Relaxed structures: F-43m GaAs(100) on I-42d CaGeN2(001)

2 cells of GaAs(100) on 1 of CaGeN2(001), with [001] along [010]; the film is strained by −3.8% and −3.8% in the plane and +3.5% along its normal. The learned potential PET-MAD placed the film on the substrate, for up to three pairs of terminations. DFT then relaxed up to 6 Å on each side of the interface, with the rest of the substrate held and the rest of the film rigid, and the same atoms of each slab alone.

The interface (16 As, 11 Ca, 16 Ga, 11 Ge and 22 N atoms), relaxed in r2SCAN+rVV10:
76
Lattice="5.4352 0 0 0 5.4352 0 0 0 56" pbc="T T F"
N 0.778 1.96 6.563
Ca 2.791 2.735 6.948
Ge 0.262 0.447 7.237
N 1.355 4.582 7.948
N 4.088 0.88 8.039
Ca 0.104 2.784 8.884
Ge 2.734 5.411 8.907
N 3.634 4.009 9.726
N 1.813 1.285 9.863
Ca 5.413 0.003 10.688
Ge 2.728 2.687 10.681
N 1.351 3.634 11.53
N 4.066 1.784 11.603
Ca 2.718 0 12.447
Ge 0 2.718 12.447
N 0.928 1.359 13.331
N 4.507 4.076 13.331
Ge 0 0 14.214
Ca 2.718 2.718 14.214
N 4.076 0.928 15.097
N 1.359 4.507 15.097
Ge 2.718 0 15.981
Ca 0 2.718 15.981
N 1.789 1.359 16.864
N 3.646 4.076 16.864
Ca 0 0 17.747
Ge 2.718 2.718 17.747
N 4.076 1.789 18.631
N 1.359 3.646 18.631
Ca 2.718 0 19.514
Ge 0 2.718 19.514
N 0.932 1.39 20.415
N 4.52 4.079 20.416
Ge 0.034 0.007 21.277
Ca 2.798 2.663 21.387
N 1.467 4.513 22.013
N 4.181 0.86 22.327
Ca 0.109 2.814 22.904
Ge 2.712 5.347 23.083
N 1.807 1.378 23.835
N 3.67 3.888 23.854
Ca 5.172 0.264 24.626
Ge 2.761 2.588 24.907
As 1.221 3.932 26.049
N 3.823 1.536 26.102
Ga 2.677 0.258 27.164
Ga 5.013 2.59 27.282
As 1.111 1.353 28.674
As 3.855 4.181 28.671
Ga 2.456 2.792 30.081
Ga 5.253 5.429 30.176
As 3.845 1.413 31.546
As 1.153 4.091 31.623
Ga 2.496 0.037 33.042
Ga 5.213 2.754 33.042
As 1.137 1.396 34.504
As 3.854 4.113 34.504
Ga 5.213 0.037 35.965
Ga 2.496 2.754 35.965
As 3.854 1.396 37.427
As 1.137 4.113 37.427
Ga 2.496 0.037 38.888
Ga 5.213 2.754 38.888
As 1.137 1.396 40.35
As 3.854 4.113 40.35
Ga 5.213 0.037 41.812
Ga 2.496 2.754 41.812
As 3.854 1.396 43.273
As 1.137 4.113 43.273
Ga 2.482 0.022 44.739
Ga 5.227 2.77 44.735
As 1.134 1.398 46.219
As 3.852 4.109 46.22
Ga 4.887 0.36 47.612
Ga 2.813 2.433 47.625
As 3.824 1.361 49.433

The strained slab of F-43m GaAs(100) alone (16 As and 16 Ga atoms), relaxed in r2SCAN+rVV10:
32
Lattice="5.4352 0 0 0 5.4352 0 0 0 38.4" pbc="T T F"
As 0.672 4.58 7.367
Ga 0.128 3.027 9.021
Ga 2.224 5.123 9.021
As 1.239 1.415 10.428
As 3.835 4.011 10.427
Ga 5.195 0.055 11.815
Ga 2.507 2.743 11.987
As 1.108 4.143 13.345
As 3.884 1.366 13.371
Ga 2.5 0.032 14.815
Ga 5.218 2.75 14.815
As 1.142 1.391 16.276
As 3.859 4.109 16.276
Ga 5.218 0.032 17.738
Ga 2.5 2.75 17.738
As 3.859 1.391 19.199
As 1.142 4.109 19.199
Ga 2.5 0.032 20.661
Ga 5.218 2.75 20.661
As 1.142 1.391 22.122
As 3.859 4.109 22.122
Ga 5.218 0.032 23.584
Ga 2.5 2.75 23.584
As 3.859 1.391 25.046
As 1.142 4.109 25.046
Ga 2.487 0.018 26.512
Ga 5.231 2.765 26.508
As 1.139 1.393 27.992
As 3.857 4.104 27.993
Ga 4.892 0.356 29.384
Ga 2.818 2.429 29.397
As 3.829 1.356 31.205

The interface (16 As, 11 Ca, 16 Ga, 11 Ge and 22 N atoms), relaxed in r2SCAN+rVV10:
76
Lattice="5.4352 0 0 0 5.4352 0 0 0 56" pbc="T T F"
N 0.778 1.96 7.116
Ca 2.791 2.735 7.501
Ge 0.262 0.447 7.79
N 1.355 4.582 8.502
N 4.088 0.88 8.592
Ca 0.104 2.784 9.437
Ge 2.734 5.411 9.46
N 3.634 4.009 10.279
N 1.813 1.285 10.416
Ca 5.413 0.003 11.241
Ge 2.728 2.687 11.234
N 1.351 3.634 12.083
N 4.066 1.784 12.156
Ca 2.718 0 13
Ge 0 2.718 13
N 0.928 1.359 13.884
N 4.507 4.076 13.884
Ge 0 0 14.767
Ca 2.718 2.718 14.767
N 4.076 0.928 15.65
N 1.359 4.507 15.65
Ge 2.718 0 16.534
Ca 0 2.718 16.534
N 1.789 1.359 17.417
N 3.646 4.076 17.417
Ca 0 0 18.3
Ge 2.718 2.718 18.3
N 4.076 1.789 19.184
N 1.359 3.646 19.184
Ca 2.718 0 20.067
Ge 0 2.718 20.067
N 0.92 1.352 20.963
N 4.504 4.048 20.964
Ge 5.396 5.432 21.828
Ca 2.644 2.762 21.884
N 3.962 0.926 22.545
N 1.238 4.581 22.9
Ca 5.373 2.624 23.548
Ge 2.709 0.082 23.609
N 1.848 1.541 24.421
N 3.603 4.163 24.491
Ca 0.195 5.324 25.301
Ge 2.984 2.659 25.357
N 4.564 1.836 25.702
Ga 4.374 1.465 27.516
As 2.554 2.849 28.107
As 0.301 5.136 28.253
Ga 4.038 4.132 29.638
Ga 1.335 1.37 29.672
As 2.722 0.05 31.138
As 5.377 2.727 31.11
Ga 4.079 1.376 32.602
Ga 1.338 4.087 32.554
As 5.426 0.013 34.037
As 2.708 2.731 34.037
Ga 1.349 1.372 35.498
Ga 4.067 4.09 35.498
As 2.708 0.013 36.96
As 5.426 2.731 36.96
Ga 4.067 1.372 38.421
Ga 1.349 4.09 38.421
As 5.426 0.013 39.883
As 2.708 2.731 39.883
Ga 1.349 1.372 41.344
Ga 4.067 4.09 41.344
As 2.708 0.013 42.806
As 5.426 2.731 42.806
Ga 4.067 1.372 44.267
Ga 1.349 4.09 44.267
As 5.43 0.006 45.719
As 2.701 2.735 45.718
Ga 1.346 1.373 47.211
Ga 4.064 4.089 47.213
As 2.948 0.257 48.758
As 5.176 2.484 48.758
Ga 1.342 4.09 48.877

The strained slab of F-43m GaAs(100) alone (16 As and 16 Ga atoms), relaxed in r2SCAN+rVV10:
32
Lattice="5.4352 0 0 0 5.4352 0 0 0 34.56" pbc="T T F"
Ga 4.098 1.351 6.784
As 2.496 2.955 6.951
As 0.267 5.184 6.951
Ga 1.382 1.351 8.505
Ga 4.1 4.069 8.506
As 2.749 0.001 9.983
As 0.018 2.704 9.983
Ga 4.101 1.352 11.446
Ga 1.384 4.07 11.432
As 2.743 2.711 12.896
As 0.026 5.429 12.896
Ga 1.385 1.353 14.358
Ga 4.102 4.07 14.358
As 0.026 2.711 15.82
As 2.743 5.429 15.82
Ga 4.102 1.353 17.281
Ga 1.385 4.07 17.281
As 2.743 2.711 18.743
As 0.026 5.429 18.743
Ga 1.385 1.353 20.204
Ga 4.102 4.07 20.204
As 0.026 2.711 21.666
As 2.743 5.429 21.666
Ga 4.102 1.353 23.127
Ga 1.385 4.07 23.127
As 2.736 2.716 24.578
As 0.03 5.422 24.579
Ga 1.381 1.354 26.07
Ga 4.1 4.069 26.073
As 2.983 0.238 27.617
As 5.212 2.464 27.617
Ga 1.377 4.071 27.737
